Relaxed surfaces of Nb3GeC (Cmcm)

Miller indices refer to the conventional cell with roughly a = 3.3 Å, b = 11.0 Å, c = 8.2 Å. A slab's termination, or an adsorbate's site, needn't be the most stable one. Unless it was free, the lattice is the bulk crystal's, which may come from another functional.

A (130) slab (10 C, 10 Ge and 30 Nb atoms), relaxed in r2SCAN:
50
Lattice="7.2813 0 0 0 8.3626 0 0 0 25.607" pbc="T T F"
Ge 1.994 2.091 7.292
Nb 7.082 0.479 7.873
Nb 4.632 2.091 7.85
Nb 7.082 3.702 7.873
C 4.961 4.234 7.896
C 4.961 8.31 7.896
Ge 0.752 6.272 7.96
Nb 2.863 4.633 8.258
Nb 2.863 7.911 8.258
Nb 5.429 6.272 8.435
Ge 6.916 2.091 9.854
Nb 2.279 2.091 10.016
Nb 4.836 0.432 10.209
Nb 4.836 3.749 10.209
C 2.661 4.201 10.373
C 2.661 8.343 10.373
Nb 0.506 4.639 10.536
Nb 0.506 7.905 10.536
Nb 3.129 6.272 10.774
Ge 5.756 6.272 10.986
Ge 4.625 2.091 12.255
Nb 7.247 2.091 12.422
Nb 2.518 0.436 12.552
Nb 2.518 3.746 12.552
C 0.369 0 12.804
C 0.369 4.181 12.804
Nb 5.502 4.617 13.055
Nb 5.502 7.927 13.055
Nb 0.772 6.272 13.185
Ge 3.394 6.272 13.352
Ge 2.264 2.091 14.621
Nb 4.89 2.091 14.833
Nb 0.232 0.458 15.071
Nb 0.232 3.723 15.071
C 5.359 0.02 15.234
C 5.359 4.161 15.234
Nb 3.183 4.613 15.398
Nb 3.183 7.931 15.398
Nb 5.741 6.272 15.591
Ge 1.104 6.272 15.753
Nb 2.59 2.091 17.172
Nb 5.156 0.452 17.349
Nb 5.156 3.729 17.349
Ge 7.268 2.091 17.647
C 3.058 0.053 17.711
C 3.058 4.128 17.711
Nb 0.938 4.66 17.734
Nb 0.938 7.883 17.734
Nb 3.388 6.272 17.757
Ge 6.026 6.272 18.315

A (131) slab (20 C, 20 Ge and 60 Nb atoms), relaxed in r2SCAN:
100
Lattice="9.0065 0 0 -3.7254 14.078 0 0 0 26.4207" pbc="T T F"
C 3.963 1.396 7.595
Nb 3.749 3.299 7.96
Nb 1.933 10.188 8.005
Ge 4.759 5.726 8.121
Ge 2.829 12.648 8.166
Nb 5.809 1.063 8.438
C 7.693 2.055 8.444
Ge -1.818 12.479 8.431
Ge 0.074 5.48 8.47
Nb 3.971 8.177 8.482
C 5.824 9.09 8.46
Nb 8.742 0.111 8.602
Nb 6.927 7.196 8.614
Nb 6.682 3.987 8.735
Nb 4.852 11.031 8.735
Nb 0.59 2.896 8.948
Nb -1.265 9.935 8.935
Nb 2.818 0.864 9.279
Nb 0.95 7.947 9.453
C 2.631 3.096 9.706
C 0.746 10.133 9.731
Nb 2.425 5.275 10.028
Nb 0.542 12.29 9.98
Nb 4.573 3.082 10.747
Nb 2.706 10.136 10.724
Nb 7.54 2.125 10.803
Nb 5.657 9.158 10.808
Ge 5.174 0.544 10.858
Ge 0.717 0.554 10.926
C 6.481 4.106 10.881
Nb 5.503 6.073 10.945
Ge 3.331 7.596 10.892
C 4.621 11.14 10.869
Nb 3.65 13.125 10.923
Ge -1.166 7.583 10.972
Nb -0.556 5.017 11.109
Nb -2.416 12.068 11.094
Nb 1.636 2.967 11.684
Nb -0.218 10.018 11.696
C 1.407 5.145 12.019
C -0.458 12.192 12.004
Nb 3.034 0.286 12.403
Nb 1.166 7.328 12.404
Nb 3.347 5.235 12.998
Nb 1.488 12.29 12.96
Nb 6.308 4.2 13.115
Nb 4.449 11.249 13.091
Ge -0.524 2.613 13.206
Ge 3.943 2.676 13.214
C 5.277 6.158 13.215
Ge -2.393 9.644 13.214
Ge 2.086 9.723 13.206
C 3.423 13.21 13.206
Nb 6.117 1.089 13.306
Nb 4.251 8.118 13.33
Nb 0.072 0.055 13.423
Nb -1.795 7.078 13.461
Nb 0.384 5.003 14.018
Nb -1.473 12.039 14.017
C 2.012 0.144 14.401
C 0.152 7.175 14.417
Nb 1.782 2.322 14.737
Nb -0.089 9.349 14.725
Nb 3.974 0.273 15.311
Nb 2.109 7.3 15.327
Ge 0.859 11.785 15.449
C 5.944 1.183 15.539
Ge 2.701 4.735 15.495
Nb 5.05 6.243 15.498
Ge 5.368 11.771 15.529
Nb 3.197 13.294 15.476
Nb 4.885 3.164 15.618
Ge 7.251 4.746 15.563
C 4.078 8.227 15.552
Nb 3.043 10.21 15.613
Nb 7.852 2.207 15.674
Nb 5.993 9.232 15.697
Nb 0.994 0.015 16.393
Nb -0.849 7.078 16.441
C 0.787 2.194 16.715
C -1.053 9.235 16.69
Nb -1.257 11.421 16.968
Nb 0.6 4.426 17.142
Nb 2.829 2.393 17.473
Nb 0.958 9.432 17.486
Nb 5.743 1.303 17.685
Nb 3.848 8.337 17.685
Nb 3.683 5.178 17.819
Nb 1.773 12.172 17.807
Nb 4.729 11.19 17.939
C 4.732 3.235 17.977
Nb 6.616 4.227 17.982
Ge 1.511 6.888 17.99
C 2.876 10.278 17.961
Ge -0.381 13.888 17.951
Ge 5.87 6.719 18.255
Ge 3.941 13.641 18.3
Nb -2.24 9.179 18.416
Nb -0.331 1.99 18.46
C -0.545 3.894 18.825
